Relaxed structures: amorphous As50P9Sb9S32

A learned potential made each cell by melting and quenching, and DFT then relaxed it at 0 K.

A cell of the glass, with its volume free (50 As, 9 P, 32 S and 9 Sb atoms), relaxed in r2SCAN+rVV10:
100
Lattice="13.6645 0 0 0 13.6645 0 0 0 13.6645" pbc="T T T"
S 13.201 5.976 0.336
P 10.55 11.097 0.462
Sb 11.212 4.534 0.644
S 10.097 9.196 0.628
As 13.551 9.219 0.643
S 7.003 7.019 1.06
As 7.341 11.254 1.104
As 12.737 11.579 1.088
Sb 13.291 0.982 1.222
S 1.959 9.929 1.226
S 4.022 12.33 1.398
P 5.847 13.033 1.469
S 0.978 3.121 1.686
S 8.094 3.154 1.747
As 9.356 12.491 1.952
S 4.35 2.621 2.097
Sb 6.107 4.684 2.133
S 10.319 6.016 2.404
As 12.825 8.509 2.989
As 4.953 8.815 2.967
As 7.053 10.084 3.189
As 12.481 10.939 3.449
S 0.181 0.18 3.531
Sb 9.605 2.405 3.485
As 6.176 0.17 3.738
As 1.285 3.325 3.856
As 10.009 11.051 3.877
As 0.215 5.53 3.988
P 1.307 8.862 3.968
As 3.863 2.912 4.2
As 3.723 10.702 4.154
As 3.766 0.409 4.291
As 10.277 4.903 4.401
As 2.299 6.769 4.429
As 8.021 7.612 4.471
S 5.737 7.472 4.702
As 13.104 1.926 4.772
As 6.015 11.61 4.844
S 8.12 5.331 5.045
As 10.64 12.743 5.616
As 8.277 1.747 5.802
S 12.186 7.401 6.238
S 3.354 9.786 6.224
P 13.418 5.837 6.275
As 1.136 9.236 6.266
S 8.587 8.735 6.39
As 0.12 11.482 6.409
S 4.053 13.347 6.473
As 6.164 2.844 6.643
As 11.518 10.581 6.619
Sb 1.127 1.124 6.75
S 2.813 4.389 6.763
As 8.456 13.083 6.752
As 1.94 6.511 6.988
S 12.779 4.183 7.175
Sb 6.361 9.402 7.209
As 9.747 2.708 7.564
As 5.281 0.893 7.892
As 1.675 3.237 8.342
S 13.19 0.271 8.411
As 7.576 3.48 8.632
As 6.049 7.085 8.597
P 0.702 12.153 8.571
As 9.57 0.497 8.758
As 10.057 6.654 8.826
S 7.273 11.071 8.852
As 10.825 10.712 8.992
P 3.697 2.207 9.212
As 13.558 8.773 9.324
As 3.773 10.139 9.518
As 7.486 1.334 9.932
As 11.214 8.491 10.142
As 13.024 11.068 10.108
S 4.795 3.55 10.152
P 4.797 8.144 10.215
As 7.924 6.647 10.251
S 2.847 0.726 10.447
Sb 10.98 4.663 10.447
S 13.213 5.735 10.44
As 5.74 11.355 10.46
As 3.096 6.681 11
S 8.229 8.702 11.124
As 1.192 8.275 11.403
S 8.473 2.596 11.51
As 2.436 10.388 11.571
As 6.194 9.174 11.858
S 8.416 12.514 11.933
P 10.458 11.951 12.038
S 0.078 2.844 12.161
S 11.338 0.116 12.261
As 0.65 5.035 12.265
S 9.998 5.66 12.513
Sb 2.426 1.983 12.611
P 5.906 6.506 13.056
Sb 8.795 0.926 13.301
S 5.683 4.411 13.377
As 3.565 6.964 13.409
As 3.678 9.46 13.506
S 1.4 13.622 13.501
S 6.163 0.72 13.619

A cell of the glass, with its volume free (50 As, 9 P, 32 S and 9 Sb atoms), relaxed in r2SCAN+rVV10:
100
Lattice="13.7462 0 0 0 13.7462 0 0 0 13.7462" pbc="T T T"
Sb 10.985 10.845 0.19
S 8.571 4.492 0.606
S 1.725 3.047 0.683
As 12.914 0.376 0.835
S 2.508 9.262 1.005
As 6.358 10.951 0.988
As 5.058 13.116 1.026
As 1.424 13.108 1.19
As 7.234 6.19 1.271
Sb 4.941 4.786 1.379
P 2.911 7.285 1.419
S 11.787 3.337 1.618
As 0.821 6.244 1.87
Sb 9.954 1.447 1.971
Sb 0.162 8.935 1.998
S 11.68 13.446 2.597
S 10.382 8.022 2.909
S 4.156 7.029 2.971
S 7.907 13.713 2.991
S 1.731 0.276 3.219
As 13.348 3.406 3.187
As 10.126 5.698 3.279
Sb 3.991 1.61 3.414
As 3.542 11.502 3.555
S 8.986 10.832 3.887
S 9.799 2.63 4.106
As 12.418 5.571 4.268
P 9.265 8.976 4.376
S 6.34 2.816 4.535
As 5.518 10.152 4.509
As 7.411 7.48 4.724
As 2.601 3.524 4.826
P 4.324 13.236 4.919
Sb 8.209 1.007 5.129
S 8.886 5.782 5.194
As 12.583 2.236 5.275
As 2.095 10.763 5.488
As 12.216 7.871 5.658
As 6.317 12.19 5.685
As 1.192 1.75 5.902
P 11.989 11.783 6.211
P 10.212 13.16 6.181
As 6.32 4.168 6.338
As 11.98 4.39 6.358
S 10.267 8.946 6.39
As 4.066 9.548 6.486
As 4 3.66 6.83
As 0.408 5.464 6.793
S 7.018 8.08 6.846
As 2.889 12.807 6.787
As 11.061 1.18 7.528
As 13.113 13.457 7.516
As 4.916 11.589 7.724
P 13.111 7.357 7.753
As 8.98 7.395 7.865
As 3.273 5.676 8.01
As 9.103 12.078 7.984
P 3.651 1.815 8.235
S 9.407 3.961 8.206
As 1.347 2.187 8.316
As 11.264 10.828 8.289
S 0.707 10.669 8.659
Sb 7.174 2.902 8.863
As 1.24 4.606 8.949
S 11.698 6.736 9.272
As 6.67 5.476 9.431
As 2.796 8.477 9.357
S 8.469 8.88 9.517
As 9.99 0.066 9.569
As 12.223 12.674 9.699
As 2.657 10.952 9.806
S 4.354 2.645 9.955
S 12.433 2.878 9.957
Sb 10.613 4.577 10.225
As 4.361 5.557 10.217
S 4.771 7.922 10.223
S 1.386 7.838 11.055
Sb 0.424 10.107 11.103
As 9.832 8.33 11.288
As 6.015 0.055 11.405
P 7.852 5.79 11.423
As 7.246 11.593 11.362
S 10.675 10.436 11.473
S 0.951 1.083 11.628
S 8.574 2.524 11.65
As 13.045 2.601 12.181
As 5.334 10.424 12.502
As 4.082 12.637 12.502
P 7.571 3.963 12.596
As 1.208 4.252 12.559
As 6.668 7.322 12.809
S 5.608 3.466 12.953
S 8.379 8.81 13.003
S 12.334 12.641 12.963
As 2.434 1.103 13.358
S 0.033 5.968 13.536
S 3.703 6.296 13.533
As 8.215 12.162 13.581
As 6.953 0.593 13.682
S 12.735 8.93 13.655

A cell of the glass, with its volume free (50 As, 9 P, 32 S and 9 Sb atoms), relaxed in r2SCAN+rVV10:
100
Lattice="13.8147 0 0 0 13.8147 0 0 0 13.8147" pbc="T T T"
S 0.743 6.512 0.103
S 12.964 10.073 0.141
As 5.931 11.567 0.191
As 6.431 4.503 0.567
S 9.159 1.674 0.685
As 3.322 0.987 0.946
Sb 10.684 10.202 1.085
S 0.414 3.138 1.286
P 2.525 3.217 1.258
As 13.501 0.926 1.422
Sb 8.847 7.077 1.431
S 7.499 10.536 1.494
S 10.192 5.027 1.676
As 7.808 0.251 1.772
As 4.281 10.374 1.805
S 1.646 11.922 1.813
As 6.166 8.847 2.342
P 1.676 0.1 2.413
Sb 8.218 3.578 2.394
S 6.254 1.695 2.524
S 3.155 4.37 2.738
Sb 12.75 5.842 3.024
As 11.63 1.818 3.054
As 2.731 8.642 3.13
S 11.526 7.965 3.342
S 11.154 13.457 3.371
As 4.97 11.905 3.672
As 1.3 10.625 3.823
S 7.128 5.34 3.915
As 8.955 0.024 4.013
S 2.263 0.397 4.256
As 1.094 6.785 4.341
As 9.373 2.343 4.573
As 13.467 2.467 4.601
Sb 5.362 3.828 4.615
As 6.106 9.854 4.604
As 3.883 9.009 5.347
As 11.864 9.088 5.28
As 3.146 11.426 5.286
As 12.223 4.499 5.377
As 0.435 8.657 5.755
S 4.351 5.595 6
As 0.625 5.162 6.26
S 13.618 13.22 6.432
S 6.211 13.159 6.497
P 12.947 1.406 6.615
S 3.871 1.632 6.675
As 10.599 1.169 6.772
As 11.377 7.137 6.775
S 9.725 11.272 6.762
As 6.736 3.299 7.136
S 8.198 8.022 7.618
Sb 7.475 10.433 7.583
As 8.74 4.614 7.654
As 13.681 7.109 7.674
P 5.152 0.365 7.824
As 3.072 3.346 7.976
S 13.348 10.469 8.013
S 13.811 2.376 8.094
As 5.052 4.863 8.126
P 12.747 12.327 8.154
As 10.35 12.846 8.228
As 10.081 2.79 8.614
As 10.199 8.236 8.635
As 6.813 1.58 8.964
Sb 3.187 12.976 9.142
S 4.65 10.825 9.244
As 11.803 4.467 9.424
As 3.389 1.972 9.992
As 8.131 5.192 10.039
S 7.948 10.905 10.01
P 13.622 13.417 9.957
As 10.329 6.309 10.278
As 5.539 3.053 10.488
As 2.234 6.238 10.547
S 11.12 10.697 10.57
P 6.056 11.404 10.668
As 11.497 0.349 10.782
As 8.842 3.035 11.144
S 13.417 8.04 11.058
As 1.785 8.626 11.092
P 0.541 11.661 11.136
S 5.942 13.289 11.236
As 1.809 2.828 11.615
As 0.094 5.969 11.814
As 2.669 12.514 11.803
P 11.243 12.091 11.93
As 4.186 5.855 11.974
Sb 11.184 3.92 12.07
S 5.749 10.09 12.289
S 12.222 1.656 12.425
As 1.645 0.666 12.909
Sb 6.963 2.324 12.89
As 3.663 3.611 13.009
As 13.242 12.152 13.172
S 7.563 6.141 13.347
S 9.811 12.098 13.41
S 4.069 7.408 13.618
S 10.229 8.212 13.566
As 2.033 8.339 13.615

A cell of the glass, with its volume free (50 As, 9 P, 32 S and 9 Sb atoms), relaxed in r2SCAN+rVV10:
100
Lattice="13.7095 0 0 0 13.7095 0 0 0 13.7095" pbc="T T T"
S 11.471 12.03 0.082
As 0.293 0.6 0.509
As 7.412 7.045 0.729
Sb 13.303 10.252 0.661
S 9.479 6.076 0.806
As 5.68 10.064 0.788
S 4.4 8.179 1.03
S 1.385 2.561 1.07
As 11.713 3.66 1.18
S 1.122 7.985 1.237
P 4.859 0.247 1.547
S 8.649 1.997 1.546
As 7.904 9.293 1.708
S 3.188 12.91 1.689
S 4.787 2.162 2.239
As 2.712 9.07 2.219
S 11.613 9.323 2.272
As 13.703 3.418 2.612
S 6.422 13.088 2.645
As 10.181 2.883 2.944
As 3.228 5.09 3.123
Sb 9.092 5.355 3.135
As 13.52 1.077 3.517
Sb 7.118 1.616 3.455
S 5.424 5.213 3.509
S 0.27 11.24 3.592
As 10.824 12.366 3.7
S 11.354 6.207 3.785
S 5.526 9.612 3.91
P 12.096 10.361 3.996
As 2.865 7.349 4.178
As 2.126 1.331 4.366
S 0.722 7.117 4.692
P 9.029 11.653 5.02
As 2.356 3.841 5.181
P 8.424 0.013 5.296
As 12.104 0.04 5.368
Sb 4.597 12.052 5.467
S 7.746 8 5.736
P 5.905 8.98 5.742
As 5.65 5.273 5.77
P 11.254 5.68 5.782
S 12.835 4.355 6.002
Sb 0.708 11.758 6.092
S 4.33 3.5 6.198
S 2.714 10.405 6.165
S 9.493 4.969 6.3
As 4.228 7.281 6.336
S 6.766 0.205 6.456
P 1.747 0.373 6.486
As 10.164 1.149 6.46
Sb 0.195 8.439 6.753
As 10.329 11.028 6.931
S 11.607 7.362 6.96
S 5.933 10.61 7.026
S 3.615 13.648 7.236
Sb 8.527 7.752 8.133
As 10.494 13.172 8.228
As 13.227 4.704 8.258
As 1.687 6.8 8.324
As 0.992 2.722 8.508
S 8.925 10.195 8.494
As 11.343 3.234 8.897
As 13.631 11.972 8.887
S 12.771 9.906 9.088
As 8.424 2.096 9.205
S 6.417 8.352 9.19
As 3.191 8.584 9.18
As 6.254 3.312 9.274
As 4.852 6.692 9.255
As 8.296 13.325 9.447
As 2.95 3.876 9.453
As 13 1.704 10.041
P 1.761 10.992 9.98
As 4.399 1.948 10.104
S 3.522 12.113 10.173
As 0.729 6.685 10.644
As 10.81 4.413 11.008
Sb 11.058 9.531 11.059
As 7.166 4.59 11.2
S 6.662 11.193 11.213
As 8.922 2.85 11.531
As 2.46 8.298 11.521
As 2.299 4.949 11.572
As 11.51 12.184 11.575
As 4.228 6.551 11.729
As 9.366 13.406 11.681
As 12.905 3.353 11.895
As 1.459 0.293 11.984
P 0.926 11.692 11.963
As 5.734 9.362 12.13
As 7.819 7.999 12.156
As 3.191 12.243 12.489
S 12.669 8.624 12.646
Sb 4.242 2.392 12.727
S 5.962 4.092 13.039
As 7.919 11.812 12.953
S 5.636 0.388 13.293
As 9.179 9.709 13.309
As 11.88 1.71 13.401

A cell of the glass, with its volume free (50 As, 9 P, 32 S and 9 Sb atoms), relaxed in r2SCAN+rVV10:
100
Lattice="13.7892 0 0 0 13.7892 0 0 0 13.7892" pbc="T T T"
As 4.271 4.878 0.116
As 9.38 5.47 0.303
As 1.88 8.66 0.255
As 9.48 1.603 0.419
As 6.75 7.638 1.004
As 3.758 13.537 1.05
As 6.199 13.676 0.996
As 11.958 9.193 1.078
S 0.519 11.959 1.187
As 10.903 13.445 1.156
As 6.518 2.392 1.337
S 0.334 1.365 1.423
P 0.375 9.915 1.386
As 12.861 6.892 1.486
As 0.227 3.605 1.626
As 7.243 5.287 1.625
As 11.569 3.471 2.036
As 3.146 3.701 2.009
As 10.802 5.801 2.281
S 8.851 10.579 2.487
S 5.43 10.284 2.65
S 5.097 3.062 2.995
S 2.548 5.612 3.109
P 7.013 11.155 3.348
P 6.558 13.315 3.305
S 8.432 0.458 3.364
P 0.539 9.859 3.605
As 0.349 12.217 3.703
S 7.948 5.304 3.781
As 2.856 12.181 3.784
S 2.406 9.334 4.025
S 3.021 0.724 4.058
S 12.761 8.876 4.355
As 11.676 3.109 4.528
Sb 7.341 7.571 4.53
S 11.687 0.834 4.561
As 4.1 5.657 4.733
S 0.094 3.628 4.779
Sb 9.879 10.376 4.763
S 9.691 7.994 5.199
S 7.432 10.835 5.386
Sb 9.522 0.172 5.623
S 3.63 3.707 5.895
Sb 6.64 2.95 5.985
As 3.497 0.639 6.241
As 2.633 7.027 6.216
As 6.011 0.375 6.267
As 3.124 11.951 6.275
S 9.022 2.376 6.463
As 0.708 12.181 6.465
S 6.457 6.867 6.747
P 13.7 4.133 6.842
P 12.747 6.136 6.79
As 4.703 8.349 6.759
As 10.565 5.277 6.893
P 0.24 0.638 7.095
Sb 2.351 4.786 7.749
S 12.351 0.118 8.297
S 1.699 9.345 8.329
As 10.817 3.416 8.518
P 6.383 0.131 8.554
S 1.674 0.989 8.631
As 9.357 6.636 8.568
Sb 13.473 10.833 8.597
Sb 6.411 3.975 8.715
S 8.168 13.106 8.779
As 13.306 6.436 9.012
As 4.939 8.479 9.221
As 6.572 10.408 9.243
As 4.799 12.149 9.407
As 8.883 4.459 9.741
S 5.87 1.748 9.76
As 11.293 7.586 9.865
As 3.107 9.923 9.93
As 12.583 4.285 10.048
Sb 0.021 0.457 10.401
S 0.519 11.827 10.664
S 2.92 3.329 10.927
S 10.511 1.188 11.017
S 2.629 6.622 11.364
As 11.123 5.716 11.499
S 8.294 7.733 11.583
S 2.729 0.279 11.665
As 5.546 12.653 11.713
As 6.822 10.511 11.772
As 0.468 8.419 12.106
As 8.907 0.101 12.235
P 2.578 4.82 12.219
Sb 5.984 6.996 12.282
S 4.999 9.314 12.363
S 12.219 9.387 12.652
As 11.329 2.44 12.778
As 3.37 12.145 12.794
As 0.378 4.098 12.933
As 13.089 6.292 12.899
As 5.366 2.881 12.981
S 10.032 12.199 13.233
As 3.149 1.735 13.358
As 12.776 0.54 13.538
As 9.028 7.912 13.735

A cell of the glass, with its volume free (50 As, 9 P, 32 S and 9 Sb atoms), relaxed in r2SCAN+rVV10:
100
Lattice="13.719 0 0 0 13.719 0 0 0 13.719" pbc="T T T"
S 2.145 9.241 0.062
S 7.935 9.995 0.089
Sb 13.621 2.18 0.494
As 6.21 7.266 0.751
As 3.286 3.322 0.882
Sb 9.594 3.84 1.005
As 2.624 12.856 1.077
S 12.327 0.208 1.244
S 11.571 5.353 1.157
Sb 9.334 8.119 1.222
S 8.214 0.443 1.257
S 11.534 9.105 1.298
As 3.866 6.859 1.548
S 4.84 10.133 2.043
S 1.735 0.965 2.228
As 5.324 3.335 2.372
As 12.598 3.854 2.531
As 5.486 12.254 2.506
As 8.026 12.235 2.574
S 8.202 5.324 2.66
S 10.7 2.682 2.917
As 13.67 13.259 2.906
As 5.176 5.617 3.28
S 11.194 11.838 3.333
S 8.809 8.924 3.494
S 0.816 9.492 3.599
P 0.974 7.436 3.721
Sb 11.183 9.422 3.965
As 4.412 2.003 4.24
S 2.742 12.022 4.311
S 13.099 1.012 4.551
As 8.726 4.44 4.615
S 8.105 13.292 4.556
As 4.891 12.172 4.94
As 2.413 3.243 5.02
P 3.676 5.252 5.005
As 10.615 5.962 5.249
S 5.441 9.952 5.162
As 2.751 7.342 5.307
Sb 10.413 12.672 5.502
Sb 1.569 10.279 5.929
Sb 1.291 0.299 5.987
As 0.403 6.815 5.971
As 5.91 2.665 6.091
P 7.307 5.65 6.189
P 7.645 7.866 6.22
S 10.227 10.407 6.3
S 11.584 4.406 6.523
As 5.125 4.924 6.843
S 13.517 8.69 6.926
S 0.126 12.052 6.858
As 9.737 7.256 7.21
P 2.75 3.133 7.385
Sb 4.549 9.437 7.399
P 4.413 1.595 7.549
As 9.898 3.354 7.651
As 0.518 2.209 7.76
Sb 7.536 11.56 7.918
S 7.41 0.346 8.068
S 6.743 8.313 8.087
As 8.492 5.344 8.235
S 5.096 11.617 8.294
S 2.028 6.062 9.111
As 13.635 5.231 9.183
As 5.481 2.703 9.386
As 11.399 2.707 9.531
S 12.159 6.888 9.583
As 2.737 0.582 9.814
S 0.547 1.128 9.751
As 10.084 0.654 9.914
As 11.744 11.266 9.923
As 6.488 0.54 10.116
S 7.87 11.301 10.367
As 2 7.607 10.718
S 3.176 10.979 10.732
As 3.429 2.74 10.806
As 5.691 5.997 10.801
As 7.69 7.538 11.028
As 13.571 9.896 10.962
S 4.267 7.751 11.053
As 9.79 10.323 11.185
As 11.749 13.295 11.388
As 8.391 1.463 11.514
As 0.1 4.373 11.502
P 11.44 4.061 11.582
P 2.833 12.716 11.563
As 12.29 7.821 11.68
S 8.887 6.394 12.378
As 0.533 6.546 12.559
As 6.217 9.014 12.747
As 4.682 2.186 12.86
S 11.334 2.437 12.945
As 10.303 12.013 12.945
As 0.942 12.888 12.921
As 8.085 13.141 12.932
As 6.029 5.203 13.129
As 4.457 13.469 13.171
As 0.252 10.551 13.349
P 3.695 5.302 13.519
As 4.029 10.473 13.662
